Relaxed structures from a DFT study of these cases:
- the reaction Al(CO)* + CO(g) → Al(CO)2* at a top Al atom (originally bonded to 2 O and 2 F) on amorphous Al2O3 with 7.2 F per nm²
- the reaction Al(CO)2* + 3 F* → Al vacancy + AlF3(CO)2(g) at a top Al atom (originally bonded to 2 O and 2 F) on amorphous Al2O3 with 7.2 F per nm²
- the reaction Al* + 3 F* → Al vacancy + AlF3(g) at a top Al atom (originally bonded to 2 O and 2 F) on amorphous Al2O3 with 7.2 F per nm²
- the reaction Al* + 3 F* + 2 CO(g) → Al vacancy + AlF3(CO)2(g) at a top Al atom (originally bonded to 2 O and 2 F) on amorphous Al2O3 with 7.2 F per nm²
- a top Al atom (originally bonded to 2 O and 2 F) carrying 1 CO on amorphous Al2O3 with 7.2 F per nm²
- a top Al atom (originally bonded to 2 O and 2 F) carrying 2 CO on amorphous Al2O3 with 7.2 F per nm²

They can include metastable forms and reference structures, such as a clean host or a free molecule. Learned potentials proposed many of the starting structures, and made any amorphous part.

A slab (Al36C2F8H6O55), relaxed in r2SCAN+rVV10 with the first 52 atoms held:
107
Lattice="10.3634 0 0 -0.0736 10.699 0 0 0 30" pbc="T T F"
H 0.559 4.656 6
H 9.607 0.713 6.199
H 5.632 10.403 6.731
O 0.467 5.129 6.829
O 9.748 10.666 6.761
H 9.216 6.821 7.071
O 5.081 10.394 7.52
H 5.85 3.325 7.611
H 1.074 0.032 7.696
O 8.667 6.339 7.703
O 9.895 2.857 7.856
O 7.309 9.059 7.923
O 7.394 1.112 8.008
O 5.21 2.731 8.013
O 2.407 3.369 8.13
Al 9.449 4.684 8.081
Al 1.776 5.05 8.104
O 2.843 6.349 8.106
Al 8.641 10.293 8.097
O 1.708 0.529 8.281
Al 1.059 2.227 8.485
Al 5.694 1.061 8.626
O 7.882 4.029 8.639
O 9.609 8.793 8.656
Al 8.473 2.212 8.85
Al 5.698 9.097 8.78
Al 8.071 7.672 8.858
O 3.776 9.044 9.201
Al 3.864 3.176 9.336
O 0.419 4.942 9.326
O 9.387 0.712 9.424
Al 3.141 7.388 9.432
O 4.031 1.361 9.509
O 6.329 7.542 9.528
Al 2.936 10.63 9.5
O 5.972 10.427 9.972
Al 6.879 4.149 10.114
O 0.801 2.328 10.245
O 5.134 4.168 10.174
Al 10.305 8.272 10.16
O 1.593 7.613 10.329
O 9.011 7.104 10.36
O 7.605 2.534 10.503
O 2.728 4.054 10.619
Al 0.226 0.58 10.739
O 4.096 6.629 10.674
Al 0.954 4.024 10.781
O 1.936 10.629 10.955
O 7.274 5.504 11.122
Al 5.875 6.843 11.183
O 9.971 9.604 11.252
Al 4.009 4.947 11.604
Al 8.889 5.88 11.666
Al 5.905 10.149 11.655
O 10.042 4.504 11.88
Al 1.99 7.372 12.049
Al 8.12 1.852 12.073
O 6.341 8.453 12.167
O 9.806 1.252 12.254
O 2.373 5.775 12.427
O 7 0.559 12.565
O 5.296 5.882 12.591
O 4.466 10.594 12.624
Al 2.596 10.478 12.717
O 0.332 7.596 12.775
Al 10.066 9.244 12.932
O 2.846 8.574 13.038
O 3.702 3.937 13.142
O 8.05 3.189 13.202
O 2.349 1.487 13.345
O 8.797 5.994 13.442
O 0.943 10.225 13.606
Al 9.614 4.246 13.734
Al 0.511 1.258 13.771
Al 6.959 8.487 13.84
Al 5.595 0.561 13.97
O 5.525 2.32 14
Al 2.478 4.953 14.036
O 8.69 8.998 14.017
Al 3.673 2.453 14.094
Al 5.249 5.956 14.31
Al 10.235 6.739 14.31
O 0.138 2.841 14.422
O 0.756 5.256 14.412
Al 6.897 3.306 14.535
Al 2.905 7.941 14.711
O 3.551 6.296 14.784
O 6.547 7.119 14.794
O 6.553 10.009 14.798
F 4.124 0.81 15.042
O 9.509 0.784 15.126
O 6.146 4.733 15.158
F 1.206 7.763 15.196
F 2.822 3.506 15.284
Al 8.275 10.248 15.313
O 8.608 4.223 15.385
F 7.448 2.094 15.748
Al 7.619 5.768 15.7
F 9.18 6.877 15.726
F 3.713 8.964 15.709
Al 9.337 2.54 15.778
C 9.471 9.19 16.813
C 7.352 0.101 17.271
F 7.347 6.076 17.312
F 9.698 2.365 17.385
O 10.18 8.896 17.626
O 6.721 0.357 18.158

A slab (Al36C2F8H6O55), relaxed in r2SCAN+rVV10 with the first 52 atoms held:
107
Lattice="10.3634 0 0 -0.0736 10.699 0 0 0 30" pbc="T T F"
H 0.559 4.656 6
H 9.607 0.713 6.199
H 5.632 10.403 6.731
O 0.467 5.129 6.829
O 9.748 10.666 6.761
H 9.216 6.821 7.071
O 5.081 10.394 7.52
H 5.85 3.325 7.611
H 1.074 0.032 7.696
O 8.667 6.339 7.703
O 9.895 2.857 7.856
O 7.309 9.059 7.923
O 7.394 1.112 8.008
O 5.21 2.731 8.013
O 2.407 3.369 8.13
Al 9.449 4.684 8.081
Al 1.776 5.05 8.104
O 2.843 6.349 8.106
Al 8.641 10.293 8.097
O 1.708 0.529 8.281
Al 1.059 2.227 8.485
Al 5.694 1.061 8.626
O 7.882 4.029 8.639
O 9.609 8.793 8.656
Al 8.473 2.212 8.85
Al 5.698 9.097 8.78
Al 8.071 7.672 8.858
O 3.776 9.044 9.201
Al 3.864 3.176 9.336
O 0.419 4.942 9.326
O 9.387 0.712 9.424
Al 3.141 7.388 9.432
O 4.031 1.361 9.509
O 6.329 7.542 9.528
Al 2.936 10.63 9.5
O 5.972 10.427 9.972
Al 6.879 4.149 10.114
O 0.801 2.328 10.245
O 5.134 4.168 10.174
Al 10.305 8.272 10.16
O 1.593 7.613 10.329
O 9.011 7.104 10.36
O 7.605 2.534 10.503
O 2.728 4.054 10.619
Al 0.226 0.58 10.739
O 4.096 6.629 10.674
Al 0.954 4.024 10.781
O 1.936 10.629 10.955
O 7.274 5.504 11.122
Al 5.875 6.843 11.183
O 9.971 9.604 11.252
Al 4.009 4.947 11.604
Al 8.875 5.955 11.668
Al 5.907 10.092 11.674
O 10.069 4.595 11.945
Al 8.047 1.73 12.071
Al 1.984 7.274 12.078
O 9.795 1.335 12.209
O 6.365 8.394 12.167
O 7.128 0.352 12.486
O 4.372 10.566 12.51
O 2.437 5.622 12.556
O 5.217 5.962 12.603
O 0.286 7.496 12.685
Al 2.534 10.403 12.667
O 4.49 3.615 12.923
Al 10.014 9.207 12.899
O 2.242 1.523 13.099
O 2.753 8.51 13.074
O 7.636 2.845 13.427
O 8.655 5.988 13.462
O 0.873 10.227 13.54
Al 0.487 1.238 13.702
Al 3.391 2.586 13.797
Al 9.767 4.514 13.776
Al 7.004 8.606 13.912
O 8.797 8.614 13.98
Al 5.978 3.142 14.106
Al 5.006 0.11 14.211
O 0.078 2.945 14.262
Al 2.307 5.347 14.286
Al 5.148 6.137 14.301
Al 9.932 7.151 14.397
O 4.809 1.814 14.577
O 0.603 5.619 14.575
F 9.227 0.908 14.73
O 6.542 7.104 14.758
O 6.072 9.737 14.773
F 3.323 10.178 14.779
O 2.509 3.698 14.949
O 6.042 4.713 14.941
O 3.49 6.539 14.853
Al 2.79 8.323 14.918
Al 7.617 5.684 15.011
Al 8.603 2.527 15.151
F 0.992 8.042 15.174
O 8.697 4.314 15.283
F 1.399 1.282 15.51
F 7.034 2.274 15.797
Al 1.042 2.96 15.826
F 8.894 6.775 15.834
F 3.143 8.482 16.543
F 9.85 2.479 16.643
C 0.623 4.77 16.928
C 2.328 2.44 17.596
O 0.388 5.608 17.635
O 3.039 2.028 18.354

A slab (Al36C2F8H6O55), relaxed in r2SCAN+rVV10 with the first 52 atoms held:
107
Lattice="10.3634 0 0 -0.0736 10.699 0 0 0 30" pbc="T T F"
H 0.559 4.656 6
H 9.607 0.713 6.199
H 5.632 10.403 6.731
O 0.467 5.129 6.829
O 9.748 10.666 6.761
H 9.216 6.821 7.071
O 5.081 10.394 7.52
H 5.85 3.325 7.611
H 1.074 0.032 7.696
O 8.667 6.339 7.703
O 9.895 2.857 7.856
O 7.309 9.059 7.923
O 7.394 1.112 8.008
O 5.21 2.731 8.013
O 2.407 3.369 8.13
Al 9.449 4.684 8.081
Al 1.776 5.05 8.104
O 2.843 6.349 8.106
Al 8.641 10.293 8.097
O 1.708 0.529 8.281
Al 1.059 2.227 8.485
Al 5.694 1.061 8.626
O 7.882 4.029 8.639
O 9.609 8.793 8.656
Al 8.473 2.212 8.85
Al 5.698 9.097 8.78
Al 8.071 7.672 8.858
O 3.776 9.044 9.201
Al 3.864 3.176 9.336
O 0.419 4.942 9.326
O 9.387 0.712 9.424
Al 3.141 7.388 9.432
O 4.031 1.361 9.509
O 6.329 7.542 9.528
Al 2.936 10.63 9.5
O 5.972 10.427 9.972
Al 6.879 4.149 10.114
O 0.801 2.328 10.245
O 5.134 4.168 10.174
Al 10.305 8.272 10.16
O 1.593 7.613 10.329
O 9.011 7.104 10.36
O 7.605 2.534 10.503
O 2.728 4.054 10.619
Al 0.226 0.58 10.739
O 4.096 6.629 10.674
Al 0.954 4.024 10.781
O 1.936 10.629 10.955
O 7.274 5.504 11.122
Al 5.875 6.843 11.183
O 9.971 9.604 11.252
Al 4.009 4.947 11.604
Al 5.867 10.049 11.634
Al 8.881 5.961 11.68
O 10.064 4.589 11.949
Al 8.001 1.768 12.101
Al 1.975 7.26 12.07
O 9.726 1.311 12.209
O 6.413 8.408 12.158
O 4.369 10.563 12.438
O 6.854 0.517 12.59
O 2.439 5.615 12.556
O 5.227 5.978 12.617
O 0.268 7.469 12.669
Al 2.563 10.4 12.729
O 4.466 3.634 12.874
Al 10.038 9.186 12.894
O 2.743 8.493 13.029
O 2.224 1.55 13.077
O 7.618 2.899 13.437
O 8.647 5.98 13.475
O 0.856 10.24 13.528
Al 0.475 1.244 13.698
Al 3.398 2.576 13.786
Al 9.759 4.506 13.79
Al 5.41 0.302 13.921
Al 7.015 8.577 13.942
Al 5.942 3.266 13.972
O 8.802 8.615 13.972
O 0.083 2.949 14.274
Al 2.315 5.37 14.293
Al 5.139 6.176 14.32
Al 9.945 7.148 14.408
O 4.898 1.873 14.492
O 0.604 5.614 14.578
F 3.239 10.2 14.627
F 9.227 0.922 14.73
O 6.054 9.726 14.734
O 6.55 7.105 14.794
O 2.54 3.707 14.937
O 6.031 4.733 14.938
O 3.49 6.572 14.851
Al 2.816 8.424 14.884
Al 7.622 5.682 15.033
F 0.999 8.059 15.142
Al 8.624 2.528 15.244
O 8.696 4.315 15.312
F 1.413 1.284 15.495
Al 1.086 2.962 15.822
F 8.905 6.782 15.842
F 7.142 2.16 15.946
F 3.157 8.543 16.514
F 9.91 2.492 16.669
C 0.685 4.777 16.942
C 2.389 2.417 17.57
O 0.449 5.617 17.646
O 3.098 1.991 18.32
